Relaxed structures from a DFT study of the reaction O-H* + HfCl4 → O-HfCl3* + HCl (first ligand exchange) on hydroxylated bixbyite Y2O3(111), with 3.1 bridging OH per nm²

They can include metastable forms and reference structures, such as a clean host or a free molecule. Learned potentials proposed many of the starting structures, and made any amorphous part.

A slab (H12O78Y48), relaxed in r2SCAN+rVV10 with the first 49 atoms held:
138
Lattice="14.9658 0 0 -7.4829 12.9608 0 0 0 25" pbc="T T F"
H -1.825 3.313 6.002
H 5.525 9.718 6.001
H -3.696 12.884 6
H 0.259 6.599 6.153
H -1.896 9.438 6.152
H 1.63 9.884 6.155
O -1.912 3.443 6.949
O 5.454 9.577 6.948
O -3.539 12.894 6.947
O 0.044 6.606 7.089
O -1.782 9.615 7.089
O 1.737 9.692 7.09
O 3.625 6.319 7.573
O -3.821 6.657 7.573
O 0.195 12.936 7.573
O 10.947 0.073 7.771
O 9.253 3.141 7.771
O 2.074 3.438 7.77
O 5.58 3.372 7.772
O 7.615 6.438 7.772
O 9.425 9.44 7.77
Y -1.958 5.545 8.085
Y 3.656 8.487 8.086
Y -1.699 11.879 8.085
Y 3.739 2.058 8.239
Y 7.326 2.067 8.162
Y 11.31 2.204 8.24
Y 9.509 5.306 8.162
Y 5.612 5.577 8.162
Y 7.398 8.688 8.24
Y 1.765 5.472 8.427
Y -0.001 8.637 8.361
Y -3.624 8.691 8.426
Y 1.857 11.748 8.427
Y 0.221 2.395 8.503
Y -5.519 11.567 8.505
Y 5.295 11.95 8.504
O 1.839 0.818 8.775
O 13.335 1.179 8.775
O 7.274 10.954 8.776
O 5.481 0.798 9.087
O 11.531 4.343 9.086
O -0.263 4.528 9.118
O 5.435 7.81 9.087
O 3.69 10.464 9.118
O -3.429 10.92 9.118
O -1.657 7.545 9.301
O 1.773 7.75 9.302
O -0.12 10.617 9.302
O 7.571 2.313 10.308
O 5.703 5.242 10.309
O 9.173 5.396 10.308
O 11.025 1.926 10.478
O 3.641 2.444 10.478
O 7.781 8.581 10.478
O 2.045 5.157 10.643
O -4.038 8.606 10.643
O 1.991 12.149 10.644
O 0.229 2.147 10.733
O -5.736 11.684 10.734
O 5.505 12.081 10.734
Y 2.101 0.945 11.111
Y 13.093 1.342 11.111
Y 7.253 10.663 11.112
Y 5.616 1.342 11.189
Y 10.992 4.188 11.189
Y 5.839 7.421 11.189
Y 0.005 4.32 11.323
Y -3.742 10.792 11.323
Y 3.735 10.8 11.323
Y 7.482 4.317 11.36
Y 9.129 1.214 11.488
Y 3.972 4.442 11.487
Y 1.876 7.293 11.536
Y 9.346 7.295 11.488
Y -2.103 7.685 11.536
Y 0.225 10.934 11.537
O -0.224 6.485 11.91
O 1.975 9.519 11.91
O -1.753 9.907 11.911
O 4.025 0.023 12.008
O 12.931 3.47 12.009
O 5.491 9.458 12.009
O 7.185 0.059 12.189
O 11.318 6.188 12.189
O 3.944 6.703 12.189
O 5.785 3.229 12.393
O 9.273 3.39 12.393
O 7.39 6.331 12.393
O 13.183 0.865 13.349
O 1.642 1.106 13.349
O 7.622 10.98 13.349
O 0.273 4.12 13.53
O -4.05 10.66 13.529
O 3.774 11.132 13.531
O 9.533 0.827 13.586
O 3.434 4.286 13.586
O 9.48 7.838 13.586
O 1.639 7.463 13.856
O -1.837 7.803 13.854
O 0.195 10.643 13.856
Y -0.207 6.239 14.146
Y 2.179 9.658 14.148
Y -1.977 10.014 14.149
Y -1.761 3.155 14.215
Y 5.627 9.853 14.216
Y -3.868 12.903 14.215
Y 7.482 12.957 14.286
Y 3.653 6.43 14.425
Y -3.738 6.576 14.423
Y 0.083 12.904 14.425
Y 9.355 3.051 14.544
Y 5.45 3.328 14.544
Y 7.643 6.571 14.544
Y 11.317 0.145 14.572
Y 1.952 3.082 14.572
Y 9.178 9.725 14.572
O 7.347 2.191 14.924
O -2.065 5.195 14.874
O 9.392 5.263 14.925
O 5.709 5.497 14.926
O 4.013 8.57 14.875
O -1.95 12.146 14.875
O 3.811 1.967 15.096
O 11.353 2.312 15.096
O 7.284 8.672 15.096
O -0.048 2.03 15.562
O 5.745 11.899 15.562
O -5.699 11.982 15.562
O 1.884 5.211 15.701
O -3.902 8.725 15.697
O 2.024 11.979 15.7
H -0.28 2.04 16.495
H 5.854 11.692 16.494
H -5.574 12.179 16.494
H 1.798 5.337 16.649
H -3.75 8.737 16.645
H 1.959 11.841 16.649

A slab (Cl4H12HfO78Y48), relaxed in r2SCAN+rVV10 with the first 49 atoms held:
143
Lattice="14.9658 0 0 -7.4829 12.9608 0 0 0 25" pbc="T T F"
H -1.825 3.313 6.002
H 5.525 9.718 6.001
H -3.696 12.884 6
H 0.259 6.599 6.153
H -1.896 9.438 6.152
H 1.63 9.884 6.155
O -1.912 3.443 6.949
O 5.454 9.577 6.948
O -3.539 12.894 6.947
O 0.044 6.606 7.089
O -1.782 9.615 7.089
O 1.737 9.692 7.09
O 3.625 6.319 7.573
O -3.821 6.657 7.573
O 0.195 12.936 7.573
O 10.947 0.073 7.771
O 9.253 3.141 7.771
O 2.074 3.438 7.77
O 5.58 3.372 7.772
O 7.615 6.438 7.772
O 9.425 9.44 7.77
Y -1.958 5.545 8.085
Y 3.656 8.487 8.086
Y -1.699 11.879 8.085
Y 3.739 2.058 8.239
Y 7.326 2.067 8.162
Y 11.31 2.204 8.24
Y 9.509 5.306 8.162
Y 5.612 5.577 8.162
Y 7.398 8.688 8.24
Y 1.765 5.472 8.427
Y -0.001 8.637 8.361
Y -3.624 8.691 8.426
Y 1.857 11.748 8.427
Y 0.221 2.395 8.503
Y -5.519 11.567 8.505
Y 5.295 11.95 8.504
O 1.839 0.818 8.775
O 13.335 1.179 8.775
O 7.274 10.954 8.776
O 5.481 0.798 9.087
O 11.531 4.343 9.086
O -0.263 4.528 9.118
O 5.435 7.81 9.087
O 3.69 10.464 9.118
O -3.429 10.92 9.118
O -1.657 7.545 9.301
O 1.773 7.75 9.302
O -0.12 10.617 9.302
O 7.572 2.329 10.31
O 5.712 5.256 10.315
O 9.172 5.42 10.316
O 11.016 1.912 10.474
O 3.636 2.448 10.482
O 7.793 8.577 10.489
O 2.036 5.166 10.647
O 1.984 12.164 10.642
O 0.233 2.144 10.737
O -4.046 8.592 10.651
O -5.721 11.677 10.734
O 5.501 12.077 10.729
Y 2.104 0.943 11.105
Y 13.093 1.333 11.105
Y 7.25 10.666 11.099
Y 5.615 1.364 11.196
Y 10.981 4.143 11.166
Y 5.842 7.427 11.193
Y 0.007 4.328 11.331
Y -3.718 10.779 11.324
Y 3.717 10.786 11.334
Y 7.487 4.333 11.369
Y 9.108 1.213 11.506
Y 3.965 4.463 11.49
Y 9.347 7.304 11.534
Y -2.11 7.654 11.516
Y 0.222 10.966 11.524
Y 1.863 7.319 11.557
O -0.238 6.484 11.948
O 1.95 9.535 11.929
O -1.728 9.843 11.868
O 4.038 0.015 12.029
O 12.928 3.46 12.004
O 5.496 9.464 12
O 11.298 6.129 12.149
O 7.163 0.106 12.224
O 3.94 6.719 12.183
O 5.783 3.263 12.38
O 9.271 3.378 12.399
O 7.421 6.365 12.424
O 13.185 0.847 13.335
O 7.655 10.975 13.325
O 1.663 1.077 13.351
O 0.295 4.112 13.528
O -3.997 10.646 13.526
O 3.774 11.132 13.518
O 9.517 0.81 13.617
O 3.435 4.313 13.589
O 9.611 7.847 13.719
O 0.163 10.763 13.746
O 1.625 7.475 13.849
O -1.968 7.736 13.862
Y -1.889 9.897 14.118
Y -1.732 3.104 14.207
Y -0.189 6.234 14.207
Y 2.113 9.697 14.232
Y 5.597 9.849 14.21
Y -3.934 12.907 14.199
Y 11.233 6.348 14.31
Y 7.474 12.954 14.292
Y 3.633 6.457 14.428
Y 5.465 3.357 14.528
Y 9.156 9.82 14.544
Y 0.166 12.908 14.492
Y 11.329 0.112 14.586
Y 9.346 3.015 14.553
Y 1.967 3.092 14.575
Y 7.643 6.585 14.583
O 7.33 2.179 14.876
O -2.03 5.127 14.872
O 9.366 5.214 14.909
O 5.712 5.534 14.912
O 3.99 8.59 14.857
O 3.858 1.95 14.975
O 11.361 2.296 15.061
O 7.304 8.699 15.062
O -2.007 11.993 15.205
O -0.027 2.016 15.546
O 5.752 11.885 15.544
O -5.759 11.984 15.497
O 2.099 11.845 15.605
O 1.845 5.222 15.678
O -3.412 9.864 16.168
Cl -0.321 9.377 16.425
H -5.454 12.152 16.402
H -0.214 2.016 16.489
H 1.829 11.741 16.524
H 5.863 11.686 16.478
H 1.747 5.377 16.622
H -3.406 9.181 16.853
Hf -2.135 11.336 17.09
Cl -0.176 12.704 17.622
Cl -3.82 12.928 17.724
Cl -2.391 10.02 19.108

A slab (Cl4H12HfO78Y48), relaxed in r2SCAN+rVV10 with the first 49 atoms held:
143
Lattice="14.9658 0 0 -7.4829 12.9608 0 0 0 25" pbc="T T F"
H -1.825 3.313 6.002
H 5.525 9.718 6.001
H -3.696 12.884 6
H 0.259 6.599 6.153
H -1.896 9.438 6.152
H 1.63 9.884 6.155
O -1.912 3.443 6.949
O 5.454 9.577 6.948
O -3.539 12.894 6.947
O 0.044 6.606 7.089
O -1.782 9.615 7.089
O 1.737 9.692 7.09
O 3.625 6.319 7.573
O -3.821 6.657 7.573
O 0.195 12.936 7.573
O 10.947 0.073 7.771
O 9.253 3.141 7.771
O 2.074 3.438 7.77
O 5.58 3.372 7.772
O 7.615 6.438 7.772
O 9.425 9.44 7.77
Y -1.958 5.545 8.085
Y 3.656 8.487 8.086
Y -1.699 11.879 8.085
Y 3.739 2.058 8.239
Y 7.326 2.067 8.162
Y 11.31 2.204 8.24
Y 9.509 5.306 8.162
Y 5.612 5.577 8.162
Y 7.398 8.688 8.24
Y 1.765 5.472 8.427
Y -0.001 8.637 8.361
Y -3.624 8.691 8.426
Y 1.857 11.748 8.427
Y 0.221 2.395 8.503
Y -5.519 11.567 8.505
Y 5.295 11.95 8.504
O 1.839 0.818 8.775
O 13.335 1.179 8.775
O 7.274 10.954 8.776
O 5.481 0.798 9.087
O 11.531 4.343 9.086
O -0.263 4.528 9.118
O 5.435 7.81 9.087
O 3.69 10.464 9.118
O -3.429 10.92 9.118
O -1.657 7.545 9.301
O 1.773 7.75 9.302
O -0.12 10.617 9.302
O 7.591 2.288 10.315
O 5.73 5.232 10.296
O 9.174 5.386 10.311
O 11.026 1.92 10.482
O 3.643 2.432 10.455
O 7.779 8.587 10.477
O 2.032 5.148 10.633
O 1.994 12.149 10.629
O 0.223 2.158 10.729
O -4.018 8.626 10.657
O -5.731 11.67 10.735
O 5.476 12.078 10.743
Y 2.089 0.944 11.094
Y 13.097 1.348 11.101
Y 7.249 10.664 11.11
Y 5.612 1.327 11.186
Y 10.996 4.194 11.193
Y 5.835 7.416 11.191
Y -0.001 4.339 11.345
Y 7.489 4.307 11.37
Y 3.976 4.428 11.443
Y -3.715 10.794 11.353
Y 3.711 10.798 11.354
Y 0.203 10.945 11.424
Y 9.145 1.209 11.514
Y 1.865 7.263 11.526
Y 9.347 7.299 11.486
Y -2.101 7.706 11.568
O -0.238 6.505 11.917
O 3.995 0.026 11.966
O 12.937 3.466 12.004
O 1.853 9.549 11.954
O 5.466 9.473 11.997
O -1.684 9.953 12.047
O 3.946 6.666 12.126
O 7.216 0.021 12.169
O 11.306 6.194 12.175
O 5.783 3.209 12.364
O 9.29 3.362 12.412
O 7.39 6.326 12.384
O 13.162 0.846 13.342
O 1.607 1.102 13.325
O 7.601 10.98 13.352
O 3.434 4.224 13.522
O -4.096 10.643 13.545
O 9.525 0.749 13.645
O 0.268 4.168 13.566
O 9.45 7.837 13.58
O 3.716 11.107 13.618
O 1.701 7.343 13.795
O -1.899 7.817 13.82
Y -1.74 3.195 14.212
Y -0.251 6.317 14.214
Y 2.279 9.432 14.202
Y 5.652 9.861 14.211
Y -3.937 12.915 14.165
Y 7.484 12.957 14.301
Y 7.461 0.108 14.423
Y 3.682 6.318 14.394
Y -3.763 6.583 14.426
Y -2.122 9.974 14.37
Y 5.408 3.313 14.516
Y 7.626 6.566 14.541
O -1.964 12.212 14.522
Y 11.401 0.195 14.553
Y 1.941 3.092 14.591
Y 9.366 3.074 14.573
Y 9.151 9.712 14.6
O 4.143 8.428 14.733
O -2.1 5.204 14.837
O 7.321 2.242 14.852
O 9.374 5.259 14.914
O 5.727 5.447 14.883
O 0.3 10.536 14.897
O 3.786 1.941 15.072
O 11.367 2.331 15.056
O 7.271 8.666 15.102
O -0.064 2.028 15.552
O 5.737 11.916 15.569
O -5.726 11.982 15.56
O 2.118 5.102 15.749
O -3.935 8.701 15.652
H -0.27 2.049 16.49
O 2.385 9.747 16.496
H 5.817 11.739 16.511
H -5.567 12.16 16.492
H 1.89 5.375 16.641
H -3.642 8.788 16.566
Cl -0.092 7.842 16.694
Cl 1.459 12.729 16.773
Hf 0.502 10.302 16.897
H 3.009 9.216 16.994
Cl -1.946 10.661 17.224
Cl 0.902 10.308 19.267

A slab (Cl4H12HfO78Y48), relaxed in r2SCAN+rVV10 with the first 49 atoms held:
143
Lattice="14.9658 0 0 -7.4829 12.9608 0 0 0 25" pbc="T T F"
H -1.825 3.313 6.002
H 5.525 9.718 6.001
H -3.696 12.884 6
H 0.259 6.599 6.153
H -1.896 9.438 6.152
H 1.63 9.884 6.155
O -1.912 3.443 6.949
O 5.454 9.577 6.948
O -3.539 12.894 6.947
O 0.044 6.606 7.089
O -1.782 9.615 7.089
O 1.737 9.692 7.09
O 3.625 6.319 7.573
O -3.821 6.657 7.573
O 0.195 12.936 7.573
O 10.947 0.073 7.771
O 9.253 3.141 7.771
O 2.074 3.438 7.77
O 5.58 3.372 7.772
O 7.615 6.438 7.772
O 9.425 9.44 7.77
Y -1.958 5.545 8.085
Y 3.656 8.487 8.086
Y -1.699 11.879 8.085
Y 3.739 2.058 8.239
Y 7.326 2.067 8.162
Y 11.31 2.204 8.24
Y 9.509 5.306 8.162
Y 5.612 5.577 8.162
Y 7.398 8.688 8.24
Y 1.765 5.472 8.427
Y -0.001 8.637 8.361
Y -3.624 8.691 8.426
Y 1.857 11.748 8.427
Y 0.221 2.395 8.503
Y -5.519 11.567 8.505
Y 5.295 11.95 8.504
O 1.839 0.818 8.775
O 13.335 1.179 8.775
O 7.274 10.954 8.776
O 5.481 0.798 9.087
O 11.531 4.343 9.086
O -0.263 4.528 9.118
O 5.435 7.81 9.087
O 3.69 10.464 9.118
O -3.429 10.92 9.118
O -1.657 7.545 9.301
O 1.773 7.75 9.302
O -0.12 10.617 9.302
O 7.571 2.311 10.301
O 5.709 5.245 10.309
O 9.185 5.43 10.318
O 11.029 1.932 10.474
O 3.645 2.446 10.479
O 7.784 8.581 10.486
O 2.056 5.156 10.641
O 1.985 12.146 10.632
O 0.231 2.15 10.729
O -4.045 8.609 10.659
O -5.739 11.686 10.741
O 5.511 12.08 10.733
Y 2.107 0.953 11.112
Y 13.097 1.349 11.109
Y 7.265 10.659 11.11
Y 5.619 1.338 11.188
Y 10.993 4.201 11.194
Y 5.84 7.409 11.189
Y 0.016 4.323 11.322
Y 7.49 4.313 11.347
Y -3.74 10.792 11.326
Y 3.714 10.809 11.292
Y 9.131 1.211 11.476
Y 3.979 4.445 11.502
Y 1.893 7.292 11.544
Y 9.338 7.314 11.541
Y -2.09 7.686 11.54
Y 0.213 10.93 11.538
O -0.204 6.485 11.909
O 1.971 9.523 11.908
O -1.763 9.907 11.919
O 4.029 0.014 12.004
O 12.932 3.485 12.007
O 5.483 9.473 11.968
O 7.191 0.054 12.184
O 11.295 6.225 12.219
O 3.958 6.701 12.195
O 5.793 3.225 12.383
O 9.274 3.368 12.361
O 7.406 6.324 12.396
O 13.205 0.861 13.329
O 1.65 1.112 13.334
O 7.633 10.881 13.421
O 0.285 4.116 13.525
O -4.073 10.647 13.547
O 3.77 11.15 13.496
O 9.547 0.813 13.572
O 3.442 4.298 13.599
O 9.353 7.871 13.718
O -1.804 7.788 13.827
O 1.664 7.471 13.864
O 0.191 10.63 13.851
Y 2.169 9.659 14.149
Y 5.544 9.964 14.111
Y -1.742 3.155 14.214
Y -0.17 6.231 14.158
Y -1.971 9.998 14.177
Y -3.85 12.931 14.223
Y -7.464 12.957 14.288
Y -3.685 6.577 14.441
Y 0.094 12.887 14.423
Y 9.375 2.994 14.513
Y 5.467 3.313 14.536
Y 3.685 6.435 14.464
Y 11.339 0.153 14.58
Y 1.959 3.091 14.586
Y 7.724 6.425 14.55
Y 9.29 9.793 14.693
O 9.468 5.19 14.779
O 5.763 5.472 14.834
O 4.054 8.603 14.785
O 7.357 2.169 14.9
O -2.044 5.198 14.873
O -1.941 12.141 14.854
O 3.821 1.976 15.082
O 11.376 2.301 15.079
O 7.026 8.61 15.419
O -0.044 2.023 15.544
O 5.749 11.936 15.494
O -5.652 12.074 15.523
O -3.707 8.774 15.628
O 1.86 5.229 15.681
O 2.048 11.939 15.665
H 5.777 11.653 16.422
H -0.263 1.995 16.48
H -5.619 12.096 16.484
H 1.827 5.372 16.632
H -3.734 8.794 16.59
H 2.019 11.785 16.614
Hf 6.756 8.432 17.279
Cl 8.149 6.47 17.533
Cl 4.796 7.067 17.63
Cl 8.862 9.751 17.665
Cl 5.58 10.343 18.196

A slab (Cl4H12HfO78Y48), relaxed in r2SCAN+rVV10 with the first 49 atoms held:
143
Lattice="14.9658 0 0 -7.4829 12.9608 0 0 0 25" pbc="T T F"
H -1.825 3.313 6.002
H 5.525 9.718 6.001
H -3.696 12.884 6
H 0.259 6.599 6.153
H -1.896 9.438 6.152
H 1.63 9.884 6.155
O -1.912 3.443 6.949
O 5.454 9.578 6.948
O -3.539 12.894 6.947
O 0.044 6.606 7.089
O -1.782 9.615 7.089
O 1.737 9.692 7.09
O 3.625 6.319 7.573
O -3.821 6.657 7.573
O 0.195 12.936 7.573
O 10.947 0.073 7.771
O 9.253 3.142 7.771
O 2.074 3.438 7.77
O 5.58 3.372 7.772
O 7.615 6.438 7.772
O 9.425 9.44 7.77
Y -1.958 5.546 8.085
Y 3.656 8.487 8.086
Y -1.699 11.879 8.085
Y 3.739 2.058 8.239
Y 7.326 2.067 8.162
Y 11.31 2.204 8.24
Y 9.509 5.306 8.162
Y 5.612 5.577 8.162
Y 7.398 8.688 8.24
Y 1.765 5.472 8.426
Y -0.001 8.637 8.362
Y -3.624 8.691 8.426
Y 1.857 11.748 8.427
Y 0.221 2.395 8.503
Y -5.519 11.567 8.505
Y 5.295 11.95 8.504
O 1.839 0.818 8.775
O 13.334 1.179 8.775
O 7.274 10.954 8.776
O 5.481 0.798 9.087
O 11.531 4.343 9.086
O -0.264 4.528 9.118
O 5.435 7.81 9.087
O 3.69 10.464 9.118
O -3.429 10.92 9.118
O -1.657 7.545 9.301
O 1.773 7.75 9.302
O -0.12 10.617 9.302
O 7.573 2.306 10.316
O 5.674 5.236 10.315
O 9.18 5.391 10.308
O 11.008 1.928 10.486
O 3.653 2.447 10.491
O 7.781 8.58 10.473
O -4.036 8.597 10.635
O 1.982 12.157 10.637
O 0.23 2.143 10.735
O 2.044 5.149 10.651
O -5.73 11.685 10.732
O 5.508 12.084 10.721
Y 2.096 0.959 11.094
Y 13.087 1.346 11.108
Y 7.251 10.665 11.111
Y 5.63 1.347 11.207
Y 10.982 4.179 11.198
Y 5.825 7.42 11.197
Y 0.004 4.322 11.339
Y 7.481 4.334 11.343
Y -3.738 10.761 11.299
Y 3.735 10.801 11.309
Y 9.119 1.209 11.499
Y 3.952 4.447 11.525
Y 1.859 7.312 11.538
Y 9.344 7.298 11.489
Y -2.1 7.657 11.542
Y 0.206 10.911 11.512
O -0.227 6.476 11.922
O 1.959 9.553 11.895
O -1.765 9.88 11.924
O 4.022 -0.001 11.959
O 12.931 3.478 11.991
O 5.492 9.458 12.001
O 7.199 0.024 12.194
O 11.305 6.182 12.196
O 3.915 6.688 12.191
O 5.815 3.264 12.408
O 9.239 3.378 12.436
O 7.407 6.345 12.37
O 13.155 0.867 13.322
O 7.638 11.001 13.33
O 1.705 1.134 13.381
O -4.01 10.674 13.531
O 3.802 11.183 13.471
O 9.49 0.854 13.639
O 0.283 4.11 13.55
O 9.491 7.864 13.589
O 3.455 4.235 13.69
O 1.624 7.537 13.796
O -1.853 7.814 13.855
O 0.118 10.598 13.883
Y -4.003 12.851 14.084
Y -1.792 3.173 14.224
Y -0.17 6.236 14.2
Y 2.202 9.697 14.16
Y -2.006 9.943 14.178
Y 5.637 9.886 14.207
Y 14.945 0.029 14.304
Y 3.587 6.513 14.444
Y -3.742 6.57 14.432
Y 0.256 12.742 14.422
Y 5.423 3.573 14.527
Y 7.662 6.638 14.527
Y 11.356 0.142 14.567
Y 9.3 3.028 14.586
Y 9.171 9.759 14.599
Y 1.864 3.14 14.73
O -2.071 5.217 14.847
O 5.695 5.69 14.791
O 4.007 8.62 14.84
O 9.352 5.23 14.894
O 11.274 2.356 15.028
O -1.966 12.38 15.007
O 4.105 1.792 15.12
O 7.015 1.907 15.054
O 7.297 8.723 15.085
O -0.235 1.987 15.462
O 2.203 11.722 15.547
O 5.736 11.905 15.528
O -5.737 11.991 15.501
O 1.719 5.478 15.561
O -3.852 8.777 15.664
Hf 5.526 1.005 16.321
H 0.011 2.166 16.388
H -5.41 12.227 16.385
H 1.696 5.209 16.491
H 1.896 11.761 16.461
H 5.853 11.76 16.472
H -3.711 8.832 16.614
Cl 1.813 2.994 17.371
Cl 5.621 3.275 17.397
Cl 0.063 12.882 17.407
Cl -3.548 12.785 17.766

A slab (Cl3H11HfO78Y48), relaxed in r2SCAN+rVV10 with the first 49 atoms held:
141
Lattice="14.9658 0 0 -7.4829 12.9608 0 0 0 25" pbc="T T F"
H -1.825 3.313 6.002
H 5.525 9.718 6.001
H -3.696 12.884 6
H 0.259 6.599 6.153
H -1.896 9.438 6.152
H 1.63 9.884 6.155
O -1.912 3.443 6.949
O 5.454 9.577 6.948
O -3.539 12.894 6.947
O 0.044 6.606 7.089
O -1.782 9.615 7.089
O 1.737 9.692 7.09
O 3.625 6.319 7.573
O -3.821 6.657 7.573
O 0.195 12.936 7.573
O 10.947 0.073 7.771
O 9.253 3.141 7.771
O 2.074 3.438 7.77
O 5.58 3.372 7.772
O 7.615 6.438 7.772
O 9.425 9.44 7.77
Y -1.958 5.545 8.085
Y 3.656 8.487 8.086
Y -1.699 11.879 8.085
Y 3.739 2.058 8.239
Y 7.326 2.067 8.162
Y 11.31 2.204 8.24
Y 9.509 5.306 8.162
Y 5.612 5.577 8.162
Y 7.398 8.688 8.24
Y 1.765 5.472 8.427
Y -0.001 8.637 8.361
Y -3.624 8.691 8.426
Y 1.857 11.748 8.427
Y 0.221 2.395 8.503
Y -5.519 11.567 8.505
Y 5.295 11.95 8.504
O 1.839 0.818 8.775
O 13.335 1.179 8.775
O 7.274 10.954 8.776
O 5.481 0.798 9.087
O 11.531 4.343 9.086
O -0.263 4.528 9.118
O 5.435 7.81 9.087
O 3.69 10.464 9.118
O -3.429 10.92 9.118
O -1.657 7.545 9.301
O 1.773 7.75 9.302
O -0.12 10.617 9.302
O 7.602 2.285 10.322
O 5.74 5.229 10.294
O 9.181 5.385 10.314
O 11.017 1.916 10.489
O 3.638 2.436 10.452
O 7.789 8.583 10.475
O 2.033 5.144 10.627
O 1.99 12.149 10.644
O 0.22 2.154 10.727
O -4.008 8.622 10.658
O -5.73 11.673 10.731
O 5.478 12.075 10.739
Y 2.089 0.947 11.091
Y 13.091 1.343 11.101
Y 7.248 10.662 11.106
Y 5.61 1.335 11.18
Y 10.998 4.188 11.192
Y 5.847 7.411 11.189
Y -0.005 4.335 11.34
Y -3.72 10.798 11.339
Y 7.496 4.301 11.375
Y 3.979 4.433 11.438
Y 3.712 10.788 11.351
Y 1.874 7.259 11.508
Y 9.357 7.298 11.486
Y 0.204 10.962 11.457
Y 9.136 1.201 11.552
Y -2.084 7.7 11.574
O -0.235 6.494 11.922
O 3.999 0.028 11.974
O 12.933 3.463 12.008
O 1.858 9.545 11.974
O 5.475 9.465 11.992
O 3.959 6.667 12.116
O -1.697 9.95 12.052
O 7.188 0.036 12.166
O 11.325 6.194 12.185
O 5.771 3.22 12.358
O 9.303 3.362 12.423
O 7.402 6.319 12.388
O 13.152 0.841 13.338
O 1.606 1.113 13.321
O 7.601 10.978 13.34
O 3.422 4.247 13.522
O -4.116 10.642 13.521
O 0.265 4.154 13.551
O 9.463 7.835 13.58
O 3.726 11.106 13.579
O 9.485 0.755 13.725
O 1.719 7.333 13.73
O -1.848 7.812 13.86
Y -1.743 3.188 14.216
Y -0.194 6.293 14.225
Y 2.267 9.411 14.2
Y 5.641 9.864 14.206
Y -3.948 12.92 14.17
Y -2.164 9.975 14.327
Y 7.479 12.957 14.287
Y 3.668 6.342 14.388
Y -3.741 6.581 14.427
Y 7.374 0.238 14.485
Y 5.39 3.371 14.509
Y 7.639 6.567 14.542
Y 11.4 0.16 14.562
Y 1.933 3.09 14.576
Y 9.39 3.096 14.587
Y 9.134 9.715 14.583
O -2.019 12.168 14.642
O 4.112 8.453 14.727
O 0.317 10.641 14.689
O 7.319 2.392 14.836
O -2.07 5.206 14.865
O 9.407 5.279 14.932
O 5.711 5.495 14.887
O 3.791 1.956 15.061
O 11.384 2.309 15.081
O 7.265 8.661 15.087
O -0.059 2.028 15.544
O 5.789 11.922 15.544
O -5.723 11.981 15.549
O -3.941 8.722 15.639
O 1.996 5.143 15.693
H -0.279 2.036 16.48
H 5.758 11.704 16.479
H -5.589 12.163 16.484
H 1.842 5.443 16.593
Cl 0.889 8.19 16.588
H -3.647 8.795 16.553
Hf 0.449 10.853 16.609
O 0.415 12.69 16.577
Cl 2.95 10.948 16.74
Cl -1.787 10.257 17.388
